Relaxed structures from a DFT study of these cases:
- an O vacancy with added NH near the interface of amorphous HfO2 on amorphous InGa3Zn2O8
- an O vacancy near the interface of amorphous HfO2 on amorphous InGa3Zn2O8

They can include metastable forms and reference structures, such as a clean host or a free molecule. Learned potentials proposed many of the starting structures, and made any amorphous part.

A periodic cell (Ga30HHf40In10NO159Zn20, charge +3, net moment 1 μB), relaxed in HSE06:
261
Lattice="11 0 0 0 11 0 0 0 25.96" pbc="T T T"
O 6.372 8.391 0.007
Ga 0.916 4.931 0.189
O 0.627 1.445 0.486
Ga 1.872 9.383 0.563
O 4.461 10.96 0.642
O 4.587 5.767 0.744
O 0.66 8.028 0.796
O 3.507 8.477 0.908
Zn 4.878 1.877 0.951
In 9.699 2.433 1.02
O 10.332 5.871 0.965
O 7.76 9.962 1.347
O 1.909 5.609 1.651
O 7.297 5.865 1.723
Zn 7.329 0.835 1.775
Zn 7.197 7.962 1.781
In 9.826 9.869 1.885
O 1.032 10.382 1.915
O 3.247 1.974 2.08
O 6.3 2.621 2.132
Zn 5.809 4.583 2.056
Ga 4.615 9.776 2.086
Ga 1.453 1.353 2.182
Zn 2.76 3.863 2.335
Ga 0.56 6.826 2.297
O 9.184 7.826 2.331
In 3.532 6.82 2.423
O 9.377 0.909 2.501
O 8.998 3.695 2.501
Ga 9.028 5.557 2.536
O 0.915 3.17 2.602
O 5.361 8.105 2.788
O 5.855 0.056 3.045
O 1.747 7.888 3.228
O 4.233 4.776 3.283
O 3.388 10.173 3.4
Zn 4.118 1.014 3.628
Zn 7.653 2.898 3.585
O 10.712 5.781 3.575
Ga 1.538 9.725 3.677
O 1.213 0.756 4.041
O 10.348 9.68 4.045
Ga 0.441 4.162 4.092
O 8.298 6.042 4.266
In 10.133 0.853 4.527
In 9.142 7.943 4.48
Ga 6.818 10.638 4.531
O 3.737 6.925 4.645
Ga 5.59 7.854 4.635
O 7.204 8.874 4.684
O 8.096 0.924 5.029
O 10.408 2.976 5.077
O 6.771 3.562 5.09
O 1.945 4.673 5.137
Ga 3.773 5.056 5.077
O 3.756 1.904 5.227
O 1.738 9.456 5.55
Ga 7.383 5.19 5.571
O 6.016 6.401 5.654
Ga 2.861 8.066 5.792
In 1.999 1.125 5.977
O 5.949 0.187 6.061
Zn 5.241 2.744 6.053
O 4.644 8.686 6.244
O 9.862 7.83 6.429
Zn 0.051 9.339 6.535
O 10.811 0.326 6.571
O 4.385 4.42 6.714
Ga 7.538 1.051 6.84
Ga 10.579 3.223 6.894
Zn 1.691 5.176 7.032
Ga 4.747 10.324 7.101
O 2.151 7.194 7.222
O 1.272 2.567 7.261
O 10.789 5.001 7.271
O 8.126 5.239 7.284
Zn 5.825 7.261 7.323
O 3.063 10.988 7.441
Ga 9.603 6.389 7.521
O 6.391 2.281 7.591
O 9.181 2.251 7.658
O 8.3 10.72 7.939
Ga 9.962 0.545 8.283
O 7.271 7.727 8.462
In 7.726 3.583 8.632
Ga 4.426 4.465 8.627
O 0.298 9.834 8.621
O 4.704 6.575 8.742
O 5.634 10.332 8.716
O 2.612 5 8.788
Ga 2.962 7.105 8.859
Ga 2.13 10.346 8.894
Zn 2.059 2.507 9.003
Ga 7.338 9.459 9.02
Zn 5.505 1.364 9.274
O 10.109 7.021 9.261
O 4.009 2.72 9.359
O 3.223 8.999 9.532
O 6.084 4.563 9.62
Ga 10.473 8.729 9.902
O 2.027 0.765 10.037
O 0.681 3.488 9.972
O 7.219 1.899 10.063
O 9.979 0.989 10.16
In 6.321 6.643 10.172
O 8.788 4.333 10.275
O 1.953 6.822 10.359
O 8.805 9.458 10.361
Ga 1.619 4.974 10.492
Ga 4.633 9.782 10.622
Ga 9.411 6.002 10.662
O 6.241 8.85 10.741
O 4.865 0.53 11.003
Zn 0.585 0.237 11.122
Ga 8.352 0.942 11.165
O 0.669 9.112 11.287
In 10.247 3.15 11.39
O 8.049 6.941 11.377
In 3.682 2.12 11.542
Zn 6.873 3.32 11.469
O 2.79 4.128 11.676
O 10.861 5.42 11.678
Ga 2.207 8.085 11.67
O 5.028 6.443 11.829
Ga 7.777 8.87 11.896
O 3.744 9.038 12.205
O 8.466 2.433 12.312
Ga 4.207 4.968 12.444
O 5.25 3.413 12.545
O 7.71 10.798 12.463
O 0.121 0.282 12.908
O 1.956 6.794 12.989
O 2.922 1.029 13.136
Zn 5.394 7.799 13.13
N 0.305 2.916 13.302
O 10.159 7.817 13.492
O 7.168 8.37 13.546
Zn 0.091 9.431 13.465
Hf 0.056 6.029 13.626
Zn 3.584 10.229 13.83
O 10.759 3.893 14.023
H 7.139 5.1 14.15
Hf 7.146 0.668 14.284
Hf 1.274 1.138 14.284
O 4.012 5.312 14.279
O 1.955 8.895 14.473
Zn 8.537 7.529 14.616
O 9.345 5.737 14.756
Hf 2.912 7.067 14.792
O 6.998 4.499 14.883
O 4.724 7.928 14.948
O 5.438 10.489 14.924
O 5.655 1.903 15.009
O 8.527 2.062 15.113
Hf 4.983 3.764 15.191
O 1.249 5.91 15.287
O 10.995 10.563 15.251
O 8.078 10.552 15.544
O 2.585 0.07 15.643
O 3.217 2.772 15.693
Hf 9.066 4.004 15.652
O 0.398 1.957 15.935
Hf 9.631 0.745 16.232
Hf 4.393 0.8 16.338
Hf 6.018 8.914 16.331
O 7.713 7.665 16.38
Hf 1.252 9.459 16.401
O 2.443 7.648 16.745
O 10.703 7.978 16.8
O 10.845 4.231 16.933
O 5.365 4.137 17.082
Hf 1.725 2.966 17.163
Hf 0.737 6.257 17.233
O 8.272 4.51 17.375
O 4.533 9.867 17.363
O 5.325 7.367 17.588
O 5.845 1.219 17.714
O 9.989 10.363 17.715
O 9.378 1.915 17.903
Hf 6.719 5.803 17.888
Hf 8.902 8.521 17.9
O 3.349 1.845 18.011
O 2.091 4.823 18.048
O 7.186 9.674 18.052
O 1.985 10.038 18.126
Hf 3.562 8.187 18.478
O 0.873 1.878 18.694
Hf 5.231 2.924 18.849
Hf 10.035 3.727 18.87
O 10.676 5.783 18.924
O 8.082 6.907 18.871
O 1.573 7.522 19.072
Hf 10.121 0.579 19.328
Hf 6.493 0.127 19.409
O 5.973 4.885 19.442
Hf 2.655 0.521 19.479
O 10.031 8.398 19.624
O 3.765 6.523 19.712
O 6.909 2.22 19.82
Hf 1.759 5.662 20.024
O 4.645 1.023 20.071
O 8.703 4.553 20.058
O 3.503 9.534 20.055
O 8.412 10.897 20.201
O 0.747 10.846 20.319
O 0.624 3.981 20.359
O 9.781 2.215 20.542
O 4.151 3.504 20.457
Hf 9.416 6.466 20.491
Hf 0.793 8.793 20.591
O 6.207 9.85 21.033
O 2.347 1.695 21.19
Hf 4.735 5.383 21.201
O 0.381 6.796 21.342
Hf 7.694 3.31 21.359
O 8.107 7.702 21.418
Hf 0.53 2.374 21.6
O 2.654 5.611 21.805
Hf 4.414 9.095 21.894
Hf 8.14 9.649 21.889
O 6.633 4.933 21.974
O 5.325 7.225 22.044
O 10.296 9.467 22.003
Hf 4.229 2.078 22.05
O 2.305 8.477 22.061
O 9.093 5.549 22.378
O 4.21 0.014 22.538
O 6.262 2.197 22.503
O 4.272 4.027 22.919
O 8.725 2.837 23.033
Hf 7.253 6.672 22.966
Hf 1.691 6.837 23.12
O 0.519 3.523 23.195
O 0.436 0.996 23.298
O 8.725 10.784 23.533
O 7.272 8.712 23.55
Hf 10.707 10.199 23.804
Hf 9.67 4.441 23.96
O 0.413 8.27 24.02
O 4.287 8.961 24.034
O 3.211 1.779 24.066
Hf 7.142 2.207 24.418
O 3.167 6.394 24.425
O 0.36 5.845 24.515
O 5.859 5.977 24.492
O 6.121 0.335 24.634
Hf 3.971 10.908 24.572
Hf 1.311 2.223 24.727
O 8.616 6.463 24.663
Hf 4.189 4.517 24.806
O 1.961 10.403 25.014
O 8.107 3.886 25.184
Hf 7.542 9.999 25.19
O 5.474 3.037 25.397
Hf 10.251 7.406 25.433
Hf 4.704 7.498 25.369
O 9.656 9.431 25.538
O 10.74 3.552 25.571
O 2.389 3.861 25.56
Zn 7.28 5.496 25.822
O 8.223 1.235 25.895

A periodic cell (Ga30HHf40In10NO159Zn20, charge +3, net moment 1 μB), relaxed in HSE06:
261
Lattice="11 0 0 0 11 0 0 0 25.96" pbc="T T T"
Ga 0.915 4.939 0.172
O 0.642 1.45 0.491
Ga 1.871 9.401 0.575
O 4.458 10.961 0.646
O 4.587 5.776 0.739
O 0.635 8.062 0.81
O 3.503 8.483 0.907
Zn 4.874 1.876 0.966
In 9.732 2.433 1.05
O 10.334 5.889 0.95
O 7.766 9.968 1.339
O 1.901 5.603 1.642
O 7.285 5.865 1.725
Zn 7.341 0.841 1.781
Zn 7.183 7.971 1.787
In 9.82 9.854 1.898
O 1.034 10.392 1.938
Zn 5.794 4.583 2.043
O 3.24 1.966 2.104
O 6.299 2.624 2.133
Ga 4.605 9.782 2.1
Ga 1.449 1.336 2.207
Zn 2.733 3.853 2.336
Ga 0.554 6.82 2.291
In 3.526 6.815 2.419
O 9.152 7.804 2.361
O 9.378 0.904 2.521
O 8.994 3.709 2.505
Ga 9.012 5.576 2.55
O 0.889 3.148 2.609
O 5.348 8.1 2.795
O 5.85 0.054 3.051
O 1.745 7.882 3.217
O 4.213 4.759 3.278
O 3.379 10.17 3.418
Zn 7.637 2.929 3.584
O 10.705 5.772 3.568
Zn 4.103 1.008 3.665
Ga 1.527 9.714 3.702
O 10.332 9.661 4.04
O 1.203 0.744 4.091
Ga 0.403 4.141 4.097
O 8.299 6.012 4.308
In 9.129 7.928 4.513
Ga 6.801 10.616 4.541
In 10.12 0.81 4.563
O 3.72 6.896 4.642
Ga 5.578 7.821 4.643
O 7.184 8.849 4.694
O 8.091 0.873 5.068
O 10.384 2.946 5.095
O 6.764 3.533 5.118
O 1.908 4.64 5.14
Ga 3.735 5.028 5.073
O 3.731 1.911 5.256
Ga 7.376 5.161 5.614
O 1.701 9.401 5.559
O 5.994 6.36 5.661
Ga 2.836 8.026 5.793
In 1.98 1.147 6.034
O 5.91 0.166 6.061
Zn 5.217 2.752 6.089
O 4.618 8.649 6.246
O 9.835 7.803 6.464
O 10.797 0.277 6.643
Zn 0.069 9.277 6.629
O 4.307 4.412 6.734
Ga 7.491 1.02 6.859
Ga 10.526 3.205 6.912
Zn 1.657 5.123 7.045
Ga 4.721 10.287 7.104
O 2.118 7.15 7.216
O 1.219 2.57 7.328
O 10.752 4.974 7.304
O 8.108 5.185 7.339
Zn 5.742 7.21 7.33
O 3.031 10.932 7.441
O 6.362 2.259 7.616
Ga 9.567 6.367 7.563
O 9.139 2.229 7.687
O 8.244 10.686 7.964
Ga 9.899 0.518 8.306
O 7.203 7.67 8.449
In 7.717 3.545 8.717
Ga 4.341 4.453 8.654
O 4.613 6.532 8.747
O 0.333 9.685 8.673
O 5.599 10.291 8.721
O 2.494 4.97 8.851
Ga 2.875 7.067 8.876
Ga 2.114 10.317 8.919
Ga 7.315 9.389 9.036
Zn 1.919 2.526 9.121
Zn 5.469 1.367 9.253
O 10.024 6.942 9.316
O 3.939 2.71 9.358
O 6.041 4.55 9.594
O 3.191 8.978 9.619
O 1.994 0.739 10.035
Ga 10.486 8.644 9.98
O 7.184 1.899 10.092
O 9.904 0.867 10.163
O 0.565 3.411 10.234
In 6.251 6.617 10.166
O 1.823 6.889 10.348
O 8.798 9.334 10.36
O 8.681 4.175 10.566
Ga 1.483 4.991 10.566
Ga 4.654 9.801 10.614
Ga 9.326 5.896 10.721
O 6.234 8.823 10.733
O 4.878 0.552 10.979
Ga 8.275 0.837 11.117
Zn 0.545 0.267 11.158
O 7.952 6.847 11.4
O 0.645 9.213 11.439
In 3.707 2.165 11.516
Zn 6.897 3.337 11.522
O 2.78 4.158 11.645
O 10.882 5.6 11.643
Ga 2.253 8.142 11.637
In 10.241 2.982 11.809
O 4.912 6.491 11.788
Ga 7.777 8.776 11.921
O 3.768 9.093 12.233
O 7.708 10.667 12.414
O 8.259 2.164 12.509
Ga 4.15 5.01 12.455
O 5.247 3.481 12.565
O 0.173 1.198 12.744
O 2.022 6.831 12.959
O 3.062 1.025 13.116
Zn 5.333 7.819 13.096
O 10.035 7.87 13.38
Zn 0.135 9.376 13.489
N 0.039 3.912 13.613
Hf 0.101 6.133 13.587
O 7.102 8.292 13.563
Zn 3.739 10.268 13.846
O 1.163 3.383 14.016
Hf 7.314 0.857 14.134
H 7.129 5.166 14.107
Hf 1.469 1.319 14.278
O 4.019 5.352 14.3
O 1.828 8.834 14.491
Zn 8.514 7.506 14.588
O 9.374 5.728 14.651
Hf 2.906 7.105 14.8
O 6.992 4.6 14.869
O 4.669 8.047 14.929
O 5.546 10.554 14.923
O 0.098 10.688 14.946
O 5.782 1.967 14.974
O 8.674 2.215 15.115
Hf 5.025 3.797 15.158
O 1.242 5.956 15.285
O 8.258 10.685 15.349
O 2.702 0.005 15.558
O 3.304 2.687 15.661
Hf 9.04 4.119 15.709
Hf 9.74 0.815 16.143
O 0.561 1.856 16.052
Hf 4.493 0.83 16.285
Hf 6.047 8.955 16.272
O 7.73 7.694 16.36
Hf 1.217 9.556 16.37
O 2.431 7.719 16.746
O 10.694 7.989 16.737
O 10.839 4.238 16.89
O 5.354 4.183 17.068
Hf 1.811 2.994 17.173
Hf 0.765 6.311 17.216
O 8.208 4.589 17.372
O 4.643 9.93 17.392
O 5.323 7.422 17.548
O 10.232 10.384 17.563
O 5.899 1.294 17.688
O 9.41 1.912 17.878
Hf 6.691 5.869 17.887
Hf 8.949 8.546 17.859
O 7.304 9.774 17.938
O 3.387 1.877 18.012
O 2.108 4.866 18.036
O 2.09 10.085 18.057
Hf 3.574 8.259 18.446
O 0.887 2.002 18.722
Hf 5.268 2.96 18.838
Hf 10.149 3.712 18.886
O 10.711 5.795 18.904
O 8.101 6.956 18.851
O 1.584 7.577 19.066
Hf 10.161 0.584 19.265
Hf 6.538 0.164 19.351
O 5.988 4.924 19.441
Hf 2.724 0.531 19.465
O 10.056 8.44 19.588
O 3.78 6.57 19.694
O 6.946 2.243 19.818
O 8.767 4.54 20.035
Hf 1.784 5.713 20.011
O 4.696 1.042 20.051
O 3.523 9.573 20.053
O 8.463 10.894 20.136
O 0.794 10.858 20.25
O 0.661 4.025 20.393
O 9.847 2.193 20.522
O 4.182 3.523 20.451
Hf 9.433 6.472 20.463
Hf 0.807 8.821 20.599
O 6.242 9.869 20.976
O 2.391 1.691 21.181
Hf 4.746 5.411 21.189
O 0.39 6.823 21.329
Hf 7.721 3.344 21.355
O 8.152 7.719 21.415
Hf 0.575 2.374 21.589
O 2.676 5.643 21.792
Hf 4.447 9.12 21.881
Hf 8.158 9.671 21.86
Hf 4.264 2.099 22.047
O 6.645 4.957 21.958
O 5.349 7.249 22.025
O 10.32 9.505 21.984
O 2.331 8.497 22.052
O 9.1 5.546 22.357
O 4.26 0.032 22.536
O 6.288 2.221 22.503
O 4.285 4.045 22.914
O 8.752 2.838 23.016
Hf 7.266 6.693 22.956
Hf 1.71 6.858 23.113
O 0.538 3.52 23.195
O 0.464 0.998 23.285
O 7.264 8.742 23.517
O 8.733 10.797 23.517
Hf 10.715 10.216 23.8
Hf 9.687 4.442 23.939
O 0.427 8.288 24.007
O 4.298 8.973 24.025
O 3.224 1.785 24.058
Hf 7.157 2.224 24.422
O 3.173 6.407 24.421
O 0.37 5.857 24.497
O 5.864 5.996 24.483
O 6.132 0.351 24.646
O 8.62 6.499 24.644
Hf 3.985 10.919 24.572
Hf 1.324 2.226 24.729
Hf 4.201 4.526 24.805
O 1.97 10.416 25.021
O 8.1 3.923 25.142
Hf 7.55 10.005 25.178
O 5.478 3.045 25.405
Hf 10.262 7.417 25.417
Hf 4.707 7.511 25.366
O 9.655 9.438 25.524
O 10.739 3.557 25.569
O 2.396 3.869 25.552
Zn 7.293 5.526 25.816
O 8.243 1.262 25.9
O 6.386 8.393 25.955

A periodic cell (Ga30HHf40In10NO159Zn20, charge +2), relaxed in HSE06:
261
Lattice="11 0 0 0 11 0 0 0 25.96" pbc="T T T"
Ga 0.924 4.953 0.142
O 0.65 1.464 0.488
Ga 1.869 9.421 0.575
O 4.47 10.966 0.639
O 4.589 5.792 0.734
O 0.605 8.105 0.818
Zn 4.876 1.884 0.949
O 10.343 5.914 0.929
O 3.499 8.494 0.899
In 9.746 2.438 1.051
O 7.782 9.97 1.334
O 1.902 5.609 1.619
O 7.28 5.873 1.72
Zn 7.352 0.844 1.786
Zn 7.175 7.979 1.79
In 9.824 9.844 1.914
Zn 5.777 4.595 2.021
O 1.038 10.406 1.951
O 3.239 1.971 2.093
O 6.292 2.637 2.124
Ga 4.604 9.792 2.098
Ga 1.449 1.338 2.214
Zn 2.723 3.857 2.326
Ga 0.559 6.824 2.275
In 3.53 6.818 2.418
O 9.131 7.793 2.387
O 9.382 0.909 2.531
O 8.999 3.73 2.487
Ga 9.011 5.603 2.548
O 0.887 3.146 2.624
O 5.338 8.107 2.803
O 5.86 0.061 3.052
O 1.759 7.887 3.191
O 4.199 4.761 3.273
O 3.383 10.189 3.42
Zn 7.628 2.977 3.561
O 10.712 5.778 3.554
Zn 4.116 1.027 3.659
Ga 1.538 9.713 3.715
O 10.32 9.653 4.048
O 1.201 0.743 4.11
Ga 0.39 4.144 4.107
O 8.31 5.995 4.323
In 9.117 7.92 4.544
In 10.114 0.805 4.588
Ga 6.792 10.615 4.556
O 3.717 6.883 4.652
Ga 5.566 7.817 4.66
O 7.172 8.846 4.698
O 8.091 0.842 5.107
O 10.37 2.953 5.109
O 6.772 3.531 5.117
Ga 3.718 5.008 5.078
O 3.732 1.97 5.226
O 1.89 4.644 5.153
Ga 7.382 5.154 5.636
O 1.673 9.35 5.558
O 6.011 6.366 5.676
Ga 2.83 8.001 5.817
In 1.992 1.202 6.031
O 5.883 0.161 6.068
Zn 5.231 2.753 6.104
O 4.611 8.634 6.261
O 9.809 7.788 6.502
Zn 0.044 9.273 6.645
O 10.788 0.278 6.664
O 4.31 4.41 6.738
Ga 7.473 0.986 6.892
Ga 10.504 3.212 6.932
Zn 1.638 5.121 7.07
Ga 4.712 10.268 7.128
O 2.114 7.129 7.238
O 1.214 2.6 7.328
O 10.729 4.981 7.33
O 8.09 5.171 7.369
Zn 5.752 7.193 7.355
O 3.017 10.937 7.396
O 6.359 2.247 7.632
Ga 9.535 6.365 7.632
O 9.137 2.23 7.724
O 8.227 10.672 8.001
Ga 9.88 0.503 8.337
O 7.196 7.665 8.489
Ga 4.335 4.462 8.669
O 0.286 9.661 8.681
O 5.601 10.291 8.738
In 7.705 3.528 8.763
O 4.603 6.505 8.75
O 2.475 4.935 8.861
Ga 2.889 7.11 8.898
Ga 2.083 10.294 8.864
Zn 1.902 2.526 9.133
Ga 7.296 9.371 9.135
Zn 5.451 1.35 9.277
O 3.935 2.708 9.367
O 9.974 6.91 9.401
O 3.222 8.981 9.489
O 6.037 4.549 9.613
O 1.946 0.716 9.963
Ga 10.431 8.633 10.018
O 7.157 1.875 10.126
O 9.868 0.865 10.201
In 6.247 6.629 10.202
O 0.551 3.393 10.279
O 1.825 6.878 10.355
O 8.757 9.348 10.398
O 8.67 4.153 10.631
Ga 1.473 4.985 10.556
Ga 4.62 9.766 10.6
O 6.202 8.803 10.806
Ga 9.312 5.883 10.861
O 4.808 0.525 10.985
Zn 0.555 0.196 11.126
Ga 8.218 0.759 11.143
O 0.633 9.168 11.424
In 3.724 2.206 11.519
O 7.891 6.796 11.502
Zn 6.904 3.325 11.573
O 2.775 4.174 11.653
O 10.906 5.57 11.716
Ga 2.148 8.054 11.739
In 10.19 2.879 11.801
O 4.837 6.526 11.752
Ga 7.927 8.732 12.159
O 3.651 9.098 12.206
O 8.207 2.095 12.54
Ga 4.126 5.053 12.471
O 7.606 10.632 12.453
O 5.24 3.521 12.586
O 0.191 1.129 12.694
O 2.039 6.676 12.984
Zn 5.283 7.882 13.016
O 3.038 1.127 13.122
O 9.54 8.331 13.085
Zn 10.987 9.391 13.493
Hf 0.348 5.44 13.69
O 6.958 8.264 13.784
Zn 3.726 10.354 13.754
O 1.073 3.488 13.892
N 10.587 3.522 13.852
H 7.095 5.322 14.122
Hf 7.257 0.822 14.156
Hf 1.413 1.423 14.254
O 4.075 5.407 14.313
O 1.627 8.745 14.46
O 9.618 5.846 14.647
Zn 8.624 7.532 14.587
O 7.066 4.655 14.814
Hf 2.874 7.136 14.795
O 5.536 10.589 14.841
O 4.556 8.165 14.866
O 0.061 10.746 14.946
O 5.725 1.972 14.961
Hf 5.026 3.808 15.139
O 8.514 2.191 15.213
O 1.414 5.818 15.395
O 8.222 10.641 15.378
O 2.674 0.01 15.454
Hf 9.084 4.111 15.568
O 3.276 2.764 15.652
Hf 9.7 0.826 16.134
O 0.561 1.871 16.073
Hf 6.093 8.906 16.081
Hf 4.474 0.801 16.26
Hf 1.185 9.601 16.331
O 7.783 7.648 16.356
O 2.413 7.777 16.732
O 10.691 8.012 16.717
O 10.877 4.245 16.881
O 5.427 4.173 17.034
Hf 1.8 3.034 17.174
Hf 0.768 6.353 17.223
O 8.337 4.596 17.337
O 4.665 9.894 17.253
O 5.357 7.394 17.429
O 10.23 10.403 17.558
O 5.886 1.276 17.666
Hf 6.761 5.864 17.817
O 9.408 1.918 17.88
Hf 8.935 8.563 17.851
O 7.299 9.769 17.927
O 3.392 1.888 17.984
O 2.118 10.143 18.003
O 2.118 4.891 18.07
Hf 3.626 8.284 18.366
O 0.895 2.013 18.739
Hf 5.287 2.966 18.802
Hf 10.082 3.75 18.81
O 10.702 5.827 18.888
O 8.099 6.971 18.855
O 1.6 7.6 19.048
Hf 6.556 0.162 19.32
Hf 10.181 0.611 19.254
Hf 2.727 0.552 19.438
O 6.008 4.943 19.384
O 10.059 8.45 19.579
O 3.819 6.612 19.655
O 6.961 2.254 19.787
O 4.705 1.06 20.033
O 8.748 4.571 20.023
Hf 1.792 5.732 19.99
O 3.575 9.588 19.992
O 8.476 10.906 20.123
O 0.813 10.857 20.232
O 4.208 3.541 20.421
O 0.637 4.071 20.38
O 9.831 2.22 20.512
Hf 9.438 6.487 20.452
Hf 0.81 8.828 20.57
O 6.257 9.884 20.961
Hf 4.775 5.437 21.123
O 2.396 1.721 21.166
Hf 7.736 3.342 21.332
O 0.399 6.843 21.324
O 8.163 7.736 21.413
Hf 0.58 2.427 21.546
O 2.707 5.672 21.762
Hf 4.455 9.133 21.84
Hf 8.164 9.689 21.847
O 6.658 4.97 21.927
Hf 4.274 2.11 22.013
O 5.366 7.264 22.006
O 2.349 8.518 22.015
O 10.322 9.521 21.974
O 9.109 5.561 22.352
O 4.263 0.039 22.516
O 6.301 2.229 22.486
O 4.292 4.049 22.887
Hf 7.268 6.703 22.939
O 8.758 2.848 23.008
Hf 1.728 6.881 23.083
O 0.542 3.534 23.182
O 0.465 1.015 23.268
O 7.27 8.755 23.511
O 8.731 10.82 23.505
Hf 10.716 10.237 23.78
Hf 9.694 4.45 23.924
O 3.231 1.791 24.047
O 0.458 8.313 23.997
O 4.301 8.98 24.006
Hf 7.167 2.235 24.408
O 3.178 6.415 24.406
O 0.382 5.875 24.472
O 5.867 6.009 24.473
O 6.139 0.362 24.636
O 8.624 6.521 24.637
Hf 3.996 10.926 24.553
Hf 1.33 2.228 24.711
Hf 4.208 4.533 24.769
O 1.982 10.439 25.024
O 8.098 3.942 25.122
Hf 7.556 10.01 25.168
O 5.483 3.056 25.39
Hf 10.275 7.432 25.388
Hf 4.704 7.524 25.355
O 2.402 3.88 25.524
O 9.653 9.446 25.497
O 10.744 3.569 25.56
Zn 7.301 5.545 25.808
O 8.244 1.281 25.902
O 6.381 8.407 25.955
